Relaxed point defects in AgO15Sc6Ga3Au2 (P-6m2)

Each is one defect in a periodic cell, named by the atoms that it adds and removes. Nearby atoms may have rearranged, and its site needn't be the most stable one. Unless it was free, the lattice is the bulk crystal's, which may come from another functional.

Ga in place of one O atom (Ag9Au18Ga28O134Sc54, charge -2, atomic moments summing to 0.7 μB), loosely relaxed in r2SCAN:
243
Lattice="9.7847 0 0 4.8924 8.4738 0 0 0 36.0275" pbc="T T T"
Ag 11.328 4.182 0.021
Ag 4.955 4.685 0.046
Ag 6.549 7.39 0.031
Ag 9.779 7.607 0.048
Ag 13.599 8.309 0.008
Ag 6.62 1.882 0.068
Ag 3.575 1.962 0.052
Ga 9.478 2.071 1.246
O 4.86 4.727 2.123
O 9.744 7.551 2.121
O 6.457 1.839 2.233
O 3.188 1.893 2.184
O 11.384 4.646 2.213
O 6.512 7.417 2.2
O 12.881 7.482 2.181
O 7.998 4.714 2.352
Sc 4.826 2.812 3.037
Sc 9.7 5.609 3.013
Sc 12.96 5.648 3.048
Sc 14.579 8.363 3.017
Sc 8.083 8.46 3.078
Sc 11.366 8.442 3.224
Sc 6.473 5.643 3.268
Sc 7.988 2.894 3.392
Sc 11.429 2.869 3.374
O 1.516 0.863 4.147
O 8.199 0.906 4.167
O 4.753 0.969 4.195
O 6.301 3.707 4.246
O 3.307 3.796 4.211
O 9.724 3.809 4.198
O 11.313 6.496 4.191
O 4.742 6.621 4.194
O 8.198 6.65 4.215
O 11.372 2.813 5.939
O 8.082 2.827 6.023
O 6.467 5.652 5.981
O 11.362 8.471 5.978
Ga 1.564 0.932 6.08
Ga 4.835 0.928 6.093
Ga 8.092 0.931 6.1
Ga 3.211 3.761 6.119
Ga 9.736 3.751 6.126
Ga 4.831 6.578 6.096
Ga 8.099 6.587 6.105
Ga 11.351 6.589 6.083
Ga 6.445 3.775 6.155
O 3.191 0.003 6.297
O 12.983 5.642 6.297
O 14.617 8.465 6.339
O 4.828 2.81 6.388
O 9.728 5.631 6.362
O 4.916 0.862 8.069
O 1.578 1.044 8.062
O 8.012 0.969 8.064
O 3.098 3.718 8.078
O 9.751 3.652 8.069
O 6.536 3.823 8.087
O 4.915 6.518 8.069
O 8.002 6.542 8.071
O 11.372 6.684 8.066
Sc 4.83 2.805 8.876
Sc 9.724 5.638 8.869
Sc 12.984 5.642 8.931
Sc 8.091 8.464 8.917
Sc 14.618 8.469 8.868
Sc 8.097 2.809 9.103
Sc 11.359 2.806 9.226
Sc 6.465 5.647 9.225
Sc 11.35 8.459 9.208
O 3.273 1.846 10.028
O 4.783 4.646 10.021
O 11.337 4.766 10.022
O 9.67 7.476 10.025
O 13.057 7.511 10.018
O 6.455 7.597 10.025
O 9.694 1.806 10.065
O 6.426 1.925 10.061
O 8.171 4.706 10.06
Au 13.047 7.495 12.048
Au 3.269 1.84 12.056
Au 6.503 1.921 12.083
Au 9.7 1.859 12.085
Au 4.801 4.692 12.05
Au 8.16 4.681 12.083
Au 11.407 4.755 12.05
Au 9.69 7.513 12.052
Au 6.516 7.584 12.051
O 3.26 1.809 14.102
O 6.583 1.929 14.12
O 9.702 1.919 14.119
O 8.154 4.628 14.12
O 4.814 4.739 14.098
O 11.472 4.753 14.096
O 13.043 7.457 14.094
O 6.58 7.577 14.097
O 9.707 7.561 14.1
Sc 11.408 2.826 14.943
Sc 6.514 5.65 14.945
Sc 11.405 8.47 14.948
Sc 4.883 2.825 14.985
Sc 9.778 5.65 14.986
Sc 14.667 8.471 14.968
Sc 8.146 2.824 15.302
Sc 13.037 5.649 15.275
Sc 8.146 8.472 15.279
O 8.142 0.828 16.083
O 1.536 1.002 16.08
O 4.98 0.983 16.076
O 3.24 3.664 16.078
O 6.427 3.834 16.081
O 9.883 3.809 16.082
O 8.133 6.49 16.077
O 4.981 6.64 16.077
O 11.328 6.651 16.075
O 3.261 0.002 17.767
O 8.151 2.827 17.76
O 13.044 5.652 17.768
Ga 1.629 0.943 18.014
Ga 4.891 0.943 18.021
Ga 8.149 0.939 18.016
Ga 3.262 3.768 18.017
Ga 6.518 3.769 18.02
Ga 9.784 3.772 18.018
Ga 4.892 6.592 18.015
Ga 8.154 6.593 18.02
Ga 11.412 6.592 18.02
O 4.891 2.825 18.119
O 9.783 5.654 18.117
O 9.783 0.002 18.159
O 11.415 2.828 18.191
O 6.524 5.653 18.178
O 11.41 8.473 18.169
O 1.727 0.878 19.949
O 8.149 1.051 19.949
O 4.795 0.901 19.959
O 6.602 3.704 19.955
O 9.679 3.734 19.951
O 3.281 3.876 19.954
O 4.791 6.537 19.952
O 11.494 6.531 19.959
O 8.168 6.696 19.959
Sc 6.516 -0.001 20.847
Sc 11.415 2.826 20.81
Sc 6.519 5.649 20.837
Sc 14.673 8.472 20.844
Sc 4.887 2.826 20.89
Sc 9.78 5.652 20.894
Sc 3.258 0.001 21.165
Sc 8.147 2.825 21.152
Sc 13.045 5.65 21.163
O 6.46 1.841 21.928
O 9.854 1.854 21.887
O 3.246 1.961 21.922
O 4.961 4.683 21.936
O 11.355 4.658 21.918
O 8.14 4.78 21.925
O 6.454 7.491 21.915
O 9.851 7.508 21.943
O 13.044 7.611 21.917
Au 9.828 1.879 23.916
Au 3.288 1.921 23.965
Au 6.496 1.868 23.971
Au 4.942 4.702 23.984
Au 11.398 4.707 23.959
Au 8.181 4.757 23.967
Au 6.518 7.526 23.956
Au 9.83 7.529 23.996
Au 13.063 7.579 23.96
O 9.82 1.89 25.937
O 3.32 1.89 25.993
O 6.539 1.892 25.997
O 4.926 4.709 26.014
O 8.219 4.744 25.991
O 11.432 4.747 25.986
O 9.819 7.538 26.026
O 6.572 7.563 25.983
O 13.078 7.556 25.987
Sc 1.669 2.842 26.899
Sc 8.188 2.84 26.905
Sc 0.037 0.015 26.952
Sc 3.293 5.669 27.009
Sc 6.565 5.669 26.993
Sc 3.304 0.015 27.056
Sc 6.554 0.012 27.065
Sc 4.928 2.836 27.087
Sc 9.823 5.673 27.114
O 1.627 1.001 27.972
O 4.93 0.96 27.957
O 8.236 0.994 27.97
O 9.827 3.709 27.966
O 3.237 3.769 27.973
O 6.619 3.781 27.97
O 4.941 6.637 27.973
O 8.153 6.603 27.962
O 11.489 6.604 27.953
O 9.835 5.693 29.712
O 3.328 0.014 29.771
O 6.545 0.005 29.76
O 4.937 2.834 29.769
O 3.298 5.675 29.838
Ga 1.692 0.948 29.918
Ga 8.175 0.948 29.922
Ga 3.317 3.796 29.949
Ga 6.561 3.788 29.947
Ga 9.824 3.805 29.902
O 6.58 5.672 29.88
O 0.042 0.018 30.002
Ga 4.939 0.958 29.991
O 8.196 2.841 30.026
Ga 4.938 6.597 29.954
Ga 8.208 6.617 29.976
Ga 11.46 6.611 29.993
O 1.677 2.846 30.06
O 1.798 0.877 31.832
O 8.066 0.884 31.833
O 9.82 3.953 31.806
O 4.944 0.952 31.898
O 3.407 3.821 31.864
O 6.475 3.793 31.863
O 4.921 6.538 31.873
O 8.251 6.629 31.88
O 11.433 6.622 31.899
Sc 1.675 2.879 32.658
Sc 8.182 2.859 32.756
Sc 4.909 8.468 32.771
Sc 6.573 5.662 32.946
Sc 3.308 0.008 32.974
Sc 6.588 0.01 33.024
Sc 4.941 2.84 33
Sc 3.3 5.676 33.015
Sc 9.83 5.656 33.025
O 9.826 1.922 33.46
O 8.164 4.717 33.837
O 3.299 1.913 33.906
O 6.582 1.92 33.924
O 11.481 4.676 33.86
O 6.569 7.521 33.874
O 13.113 7.548 33.903
O 4.951 4.726 33.993
O 9.827 7.557 34.002
Ag 1.023 1.505 35.374
Ag 8.564 3.907 35.853

Ga in place of one Ag atom (Ag8Au18Ga28O135Sc54, charge +2), relaxed in r2SCAN:
243
Lattice="9.7847 0 0 4.8924 8.4738 0 0 0 36.0275" pbc="T T T"
Ag 3.203 1.827 -0.001
Ag 6.6 1.823 -0.001
Ga 9.745 2.534 -0.001
Ag 8.068 4.624 -0.001
Ag 11.502 4.613 -0.001
Ag 4.896 4.804 -0.001
Ag 6.656 7.435 -0.001
Ag 12.909 7.433 -0.001
Ag 9.789 7.631 -0.001
O 9.782 1.961 1.722
O 8.1 4.661 2.033
O 11.466 4.661 2.035
O 6.584 7.485 2.049
O 3.207 1.852 2.053
O 6.578 1.854 2.052
O 4.892 4.765 2.056
O 12.981 7.485 2.051
O 9.785 7.587 2.061
Sc 4.89 2.816 2.893
Sc 9.783 5.653 2.92
Sc 4.889 8.433 2.861
Sc 1.677 2.839 3.194
Sc 8.104 2.839 3.199
Sc 3.268 5.652 3.169
Sc 6.511 5.653 3.171
Sc 8.151 8.468 3.175
Sc 11.413 8.467 3.177
O 1.504 0.914 4.001
O 8.28 0.914 4.002
O 4.892 1.041 4.047
O 9.784 3.819 4.014
O 8.234 6.525 4.047
O 11.333 6.524 4.048
O 4.892 6.705 4.038
O 3.343 3.717 4.05
O 6.439 3.716 4.051
O 3.249 0.002 5.791
O 6.538 0.002 5.791
O 1.636 2.827 5.812
O 8.15 2.827 5.812
O 3.271 5.649 5.827
O 6.516 5.649 5.825
Ga 1.628 0.947 6.007
Ga 4.893 0.936 6.013
Ga 8.158 0.947 6.008
Ga 3.263 3.77 6.037
Ga 6.523 3.771 6.038
Ga 9.785 3.756 6.014
Ga 4.893 6.591 6.031
Ga 8.147 6.59 6.02
Ga 11.423 6.59 6.021
O 0.001 0.003 6.21
O 4.894 2.825 6.223
O 9.785 5.641 6.201
O 4.891 0.829 7.939
O 1.72 0.993 7.944
O 8.063 0.991 7.944
O 9.783 3.659 7.946
O 8.066 6.64 7.946
O 11.501 6.642 7.947
O 3.171 3.816 7.959
O 6.612 3.818 7.96
O 4.891 6.49 7.958
Sc 9.783 0 8.787
Sc 4.89 2.819 8.791
Sc 9.782 5.644 8.788
Sc 1.628 2.82 9.098
Sc 8.153 2.82 9.096
Sc 6.521 5.648 9.105
Sc 13.044 5.648 9.101
Sc 8.151 8.47 9.091
Sc 11.413 8.47 9.095
O 9.783 1.807 9.958
O 3.327 1.915 9.957
O 6.457 1.914 9.955
O 4.89 4.631 9.959
O 8.22 4.743 9.959
O 11.349 4.742 9.957
O 9.782 7.457 9.955
O 6.461 7.569 9.957
O 13.108 7.571 9.959
Au 3.283 1.867 12.012
Au 6.528 1.903 12.009
Au 9.763 1.872 12.011
Au 4.867 4.695 12.012
Au 8.173 4.692 12.013
Au 11.422 4.728 12.01
Au 9.759 7.523 12.009
Au 13.064 7.521 12.013
Au 6.53 7.553 12.01
O 6.589 1.892 14.048
O 9.743 1.931 14.049
O 11.482 4.717 14.049
O 6.589 7.541 14.049
O 9.742 7.58 14.048
O 3.237 1.82 14.05
O 8.129 4.643 14.051
O 4.85 4.755 14.05
O 13.022 7.469 14.051
Sc 4.891 2.821 14.915
Sc 9.783 5.646 14.914
Sc 4.891 8.47 14.915
Sc 1.629 2.821 15.012
Sc 6.521 5.646 15.012
Sc 11.413 8.47 15.012
Sc 8.153 2.821 15.235
Sc 3.26 5.646 15.236
Sc 8.153 8.47 15.235
O 8.187 0.853 16.056
O 1.539 0.953 16.056
O 4.951 1.012 16.055
O 3.296 3.678 16.056
O 6.431 3.778 16.056
O 9.843 3.837 16.055
O 8.188 6.503 16.056
O 11.323 6.603 16.056
O 4.951 6.661 16.056
O 3.263 0 17.795
O 8.155 2.825 17.795
O 3.262 5.649 17.795
O 6.524 0 18.048
Ga 1.632 0.944 18.015
Ga 4.896 0.94 18.015
Ga 8.152 0.94 18.015
O 1.632 2.825 18.048
Ga 3.26 3.765 18.015
Ga 6.524 3.769 18.015
Ga 9.788 3.764 18.015
O 6.524 5.649 18.049
Ga 4.896 6.589 18.015
Ga 8.152 6.589 18.015
Ga 11.416 6.594 18.015
O 0.001 0 18.215
O 4.894 2.825 18.216
O 9.786 5.649 18.216
O 1.723 0.933 19.977
O 4.838 0.864 19.976
O 8.113 1.025 19.976
O 9.731 3.688 19.976
O 3.221 3.849 19.976
O 6.616 3.757 19.977
O 4.837 6.513 19.975
O 11.507 6.582 19.977
O 8.114 6.674 19.976
Sc 4.89 2.822 20.81
Sc 9.782 5.647 20.81
Sc 14.674 8.471 20.809
Sc 1.629 2.822 20.974
Sc 6.521 5.646 20.972
Sc 11.413 8.471 20.974
Sc 8.151 2.822 21.138
Sc 13.043 5.647 21.138
Sc 8.151 8.471 21.139
O 9.82 1.829 21.98
O 3.292 1.941 21.98
O 6.456 1.876 21.98
O 4.927 4.654 21.979
O 11.348 4.7 21.979
O 8.184 4.765 21.979
O 6.456 7.525 21.979
O 9.819 7.479 21.981
O 13.077 7.59 21.979
Au 9.802 1.826 24.018
Au 3.315 1.928 24.019
Au 6.46 1.892 24.018
Au 4.909 4.652 24.017
Au 11.352 4.716 24.017
Au 8.204 4.756 24.018
Au 6.461 7.542 24.017
Au 9.802 7.478 24.02
Au 13.099 7.58 24.018
O 9.786 1.809 26.072
O 3.331 1.92 26.074
O 6.457 1.916 26.074
O 4.893 4.634 26.071
O 8.224 4.748 26.072
O 11.348 4.744 26.072
O 9.786 7.46 26.075
O 6.46 7.571 26.072
O 13.113 7.575 26.072
Sc 1.63 2.822 26.93
Sc 8.155 2.823 26.924
Sc 6.523 5.65 26.924
Sc 13.046 5.65 26.918
Sc 8.154 8.473 26.928
Sc 11.416 8.472 26.934
Sc 9.785 0.003 27.249
Sc 4.893 2.822 27.245
Sc 9.785 5.647 27.248
O 4.892 0.829 28.088
O 1.725 0.994 28.083
O 8.065 0.997 28.083
O 9.784 3.659 28.081
O 3.172 3.822 28.068
O 6.618 3.82 28.067
O 4.892 6.491 28.069
O 8.067 6.646 28.081
O 11.507 6.643 28.08
O 0.003 0.005 29.812
O 4.895 2.827 29.799
O 9.787 5.643 29.821
Ga 1.63 0.948 30.02
Ga 4.895 0.937 30.013
Ga 8.159 0.949 30.018
Ga 3.264 3.772 29.99
Ga 6.525 3.773 29.989
Ga 9.787 3.757 30.013
Ga 4.894 6.592 29.996
Ga 8.149 6.592 30.006
Ga 11.425 6.591 30.006
O 3.25 0.004 30.24
O 6.54 0.004 30.233
O 1.638 2.828 30.211
O 8.151 2.829 30.219
O 3.273 5.65 30.205
O 6.517 5.651 30.198
O 1.504 0.916 32.024
O 8.282 0.914 32.023
O 4.896 1.043 31.978
O 3.345 3.716 31.975
O 6.439 3.719 31.974
O 9.788 3.821 32.012
O 8.237 6.524 31.978
O 11.334 6.526 31.977
O 4.896 6.707 31.987
Sc 1.679 2.841 32.833
Sc 8.106 2.841 32.822
Sc 8.154 8.469 32.846
Sc 11.415 8.468 32.849
Sc 3.27 5.653 32.852
Sc 6.513 5.654 32.857
Sc 4.892 2.818 33.132
Sc 9.785 5.654 33.105
Sc 4.892 8.434 33.165
O 3.21 1.852 33.972
O 6.581 1.856 33.973
O 8.102 4.661 33.992
O 11.469 4.663 33.991
O 4.894 4.767 33.97
O 6.588 7.487 33.976
O 12.983 7.485 33.974
O 9.787 7.589 33.964
O 9.785 1.962 34.303

Ga in place of one Ag atom (Ag8Au18Ga28O135Sc54, charge +1, atomic moments summing to 0.8 μB), loosely relaxed in r2SCAN:
243
Lattice="9.7847 0 0 4.8924 8.4738 0 0 0 36.0275" pbc="T T T"
Ag 3.201 1.833 0.002
Ag 6.594 1.837 0.002
Ga 9.76 2.543 0.001
Ag 8.055 4.643 0.002
Ag 11.511 4.641 0.002
Ag 4.896 4.808 0.002
Ag 6.655 7.432 0.001
Ag 12.914 7.433 0.002
Ag 9.788 7.633 0.001
O 9.787 1.897 1.781
O 3.215 1.853 2.06
O 6.568 1.855 2.06
O 8.09 4.681 2.074
O 11.474 4.681 2.072
O 4.892 4.764 2.072
O 6.581 7.488 2.061
O 12.985 7.489 2.063
O 9.785 7.585 2.069
Sc 4.89 2.822 2.917
Sc 9.782 5.647 2.929
Sc 4.891 8.448 2.874
Sc 1.659 2.833 3.155
Sc 8.12 2.833 3.158
Sc 3.261 5.648 3.174
Sc 6.518 5.648 3.177
Sc 8.151 8.468 3.167
Sc 11.414 8.469 3.17
O 1.52 0.915 4.027
O 8.265 0.916 4.027
O 9.784 3.811 4.03
O 4.891 1.035 4.064
O 3.334 3.709 4.066
O 6.449 3.708 4.067
O 8.236 6.54 4.069
O 11.333 6.539 4.069
O 4.891 6.699 4.057
O 3.252 0.005 5.84
O 6.535 0.005 5.836
O 1.633 2.826 5.862
O 8.153 2.827 5.864
O 3.267 5.647 5.857
O 6.519 5.648 5.854
Ga 1.629 0.948 6.013
Ga 4.893 0.938 6.023
Ga 8.157 0.948 6.014
Ga 3.259 3.768 6.037
Ga 6.526 3.768 6.038
Ga 9.786 3.754 6.019
Ga 4.893 6.589 6.029
Ga 8.149 6.592 6.028
Ga 11.421 6.592 6.028
O 0.001 0.003 6.241
O 9.785 5.639 6.233
O 4.893 2.826 6.251
O 4.892 0.833 7.956
O 1.718 0.99 7.96
O 8.064 0.988 7.959
O 9.784 3.663 7.963
O 3.173 3.816 7.969
O 6.609 3.818 7.97
O 4.892 6.491 7.965
O 8.067 6.638 7.96
O 11.5 6.641 7.96
Sc 4.89 2.821 8.784
Sc 9.783 5.643 8.783
Sc 14.675 8.473 8.778
Sc 1.628 2.82 9.093
Sc 8.152 2.82 9.089
Sc 6.52 5.647 9.099
Sc 13.044 5.648 9.094
Sc 8.15 8.471 9.089
Sc 11.414 8.47 9.093
O 9.783 1.807 9.962
O 3.327 1.916 9.964
O 6.458 1.915 9.962
O 4.889 4.633 9.965
O 8.219 4.743 9.965
O 11.351 4.742 9.963
O 9.782 7.457 9.962
O 6.46 7.567 9.963
O 13.109 7.569 9.965
Au 3.286 1.865 12.015
Au 6.529 1.906 12.011
Au 9.762 1.87 12.012
Au 4.866 4.693 12.013
Au 8.177 4.69 12.015
Au 11.427 4.731 12.012
Au 9.757 7.52 12.011
Au 13.067 7.519 12.015
Au 6.529 7.553 12.012
O 3.237 1.817 14.054
O 6.592 1.895 14.052
O 9.739 1.933 14.053
O 8.13 4.64 14.055
O 11.486 4.719 14.053
O 4.847 4.758 14.054
O 6.592 7.543 14.053
O 13.021 7.466 14.055
O 9.738 7.583 14.052
Sc 4.891 2.822 14.908
Sc 9.783 5.646 14.908
Sc 4.891 8.471 14.908
Sc 1.629 2.822 15.004
Sc 6.521 5.646 15.004
Sc 11.413 8.471 15.003
Sc 8.152 2.822 15.242
Sc 3.26 5.646 15.242
Sc 8.152 8.471 15.241
O 8.187 0.849 16.055
O 1.535 0.956 16.055
O 4.955 1.016 16.055
O 3.296 3.674 16.055
O 6.427 3.781 16.055
O 9.847 3.84 16.055
O 8.188 6.498 16.055
O 11.319 6.606 16.055
O 4.955 6.665 16.055
O 3.263 0.001 17.773
O 8.156 2.826 17.773
O 3.263 5.65 17.773
O 6.524 0.001 18.045
Ga 1.633 0.945 18.012
Ga 4.896 0.94 18.012
Ga 8.152 0.941 18.011
O 1.633 2.826 18.045
Ga 3.26 3.766 18.011
Ga 6.526 3.77 18.012
Ga 9.788 3.765 18.012
O 6.525 5.65 18.045
Ga 4.896 6.589 18.011
Ga 8.153 6.59 18.011
Ga 11.417 6.594 18.011
O 0.002 0.001 18.215
O 4.894 2.826 18.216
O 9.787 5.65 18.216
O 1.728 0.931 19.966
O 4.835 0.861 19.966
O 8.114 1.029 19.965
O 9.727 3.685 19.965
O 6.621 3.756 19.966
O 3.221 3.854 19.965
O 4.835 6.51 19.965
O 11.513 6.58 19.966
O 8.114 6.679 19.965
Sc 4.89 2.822 20.796
Sc 9.783 5.647 20.796
Sc 4.891 8.471 20.796
Sc 1.629 2.821 20.964
Sc 6.522 5.647 20.964
Sc 11.414 8.471 20.965
Sc 8.152 2.822 21.139
Sc 3.259 5.647 21.139
Sc 8.152 8.471 21.14
O 9.823 1.826 21.969
O 3.294 1.944 21.969
O 6.453 1.875 21.968
O 4.931 4.651 21.968
O 11.345 4.7 21.968
O 8.186 4.769 21.968
O 6.453 7.524 21.969
O 9.823 7.476 21.969
O 13.078 7.593 21.968
Au 9.8 1.827 24.013
Au 3.312 1.929 24.013
Au 6.457 1.893 24.012
Au 4.907 4.655 24.011
Au 11.349 4.713 24.011
Au 8.201 4.759 24.012
Au 6.456 7.545 24.012
Au 9.803 7.479 24.014
Au 13.092 7.58 24.012
O 9.786 1.808 26.065
O 3.33 1.918 26.066
O 6.458 1.916 26.065
O 4.893 4.634 26.063
O 8.221 4.746 26.064
O 11.35 4.742 26.063
O 9.786 7.458 26.066
O 6.461 7.569 26.064
O 13.112 7.571 26.065
Sc 1.63 2.821 26.939
Sc 8.154 2.821 26.932
Sc 3.261 5.648 26.926
Sc 6.522 5.649 26.932
Sc 8.153 8.472 26.933
Sc 11.416 8.471 26.938
Sc 0 0.001 27.26
Sc 4.892 2.822 27.254
Sc 9.785 5.644 27.255
O 4.893 0.833 28.076
O 1.723 0.991 28.071
O 8.067 0.993 28.072
O 9.784 3.662 28.069
O 3.175 3.82 28.062
O 6.615 3.819 28.06
O 4.892 6.49 28.066
O 8.069 6.642 28.071
O 11.505 6.641 28.071
O 0.003 0.004 29.792
O 4.895 2.827 29.782
O 9.787 5.64 29.8
Ga 1.632 0.949 30.018
Ga 4.894 0.938 30.009
Ga 8.157 0.949 30.017
Ga 3.26 3.769 29.993
Ga 6.529 3.77 29.992
Ga 9.787 3.754 30.012
Ga 4.894 6.589 30.001
Ga 8.15 6.593 30.003
Ga 11.424 6.593 30.003
O 3.253 0.005 30.202
O 6.536 0.005 30.197
O 1.635 2.827 30.171
O 8.154 2.827 30.18
O 3.269 5.648 30.186
O 6.521 5.648 30.179
O 1.519 0.917 32.006
O 8.267 0.914 32.006
O 4.895 1.036 31.97
O 3.335 3.708 31.968
O 6.447 3.71 31.965
O 9.788 3.812 32.003
O 8.237 6.539 31.964
O 11.332 6.541 31.964
O 4.895 6.7 31.976
Sc 1.662 2.833 32.879
Sc 8.12 2.835 32.867
Sc 3.262 5.649 32.853
Sc 6.52 5.649 32.858
Sc 8.152 8.47 32.86
Sc 11.416 8.47 32.864
Sc 4.891 2.823 33.118
Sc 9.783 5.648 33.105
Sc 4.892 8.448 33.16
O 3.217 1.853 33.974
O 6.571 1.857 33.973
O 8.092 4.679 33.959
O 11.477 4.682 33.961
O 4.893 4.766 33.962
O 6.584 7.49 33.972
O 12.986 7.489 33.971
O 9.786 7.587 33.963
O 9.789 1.897 34.252
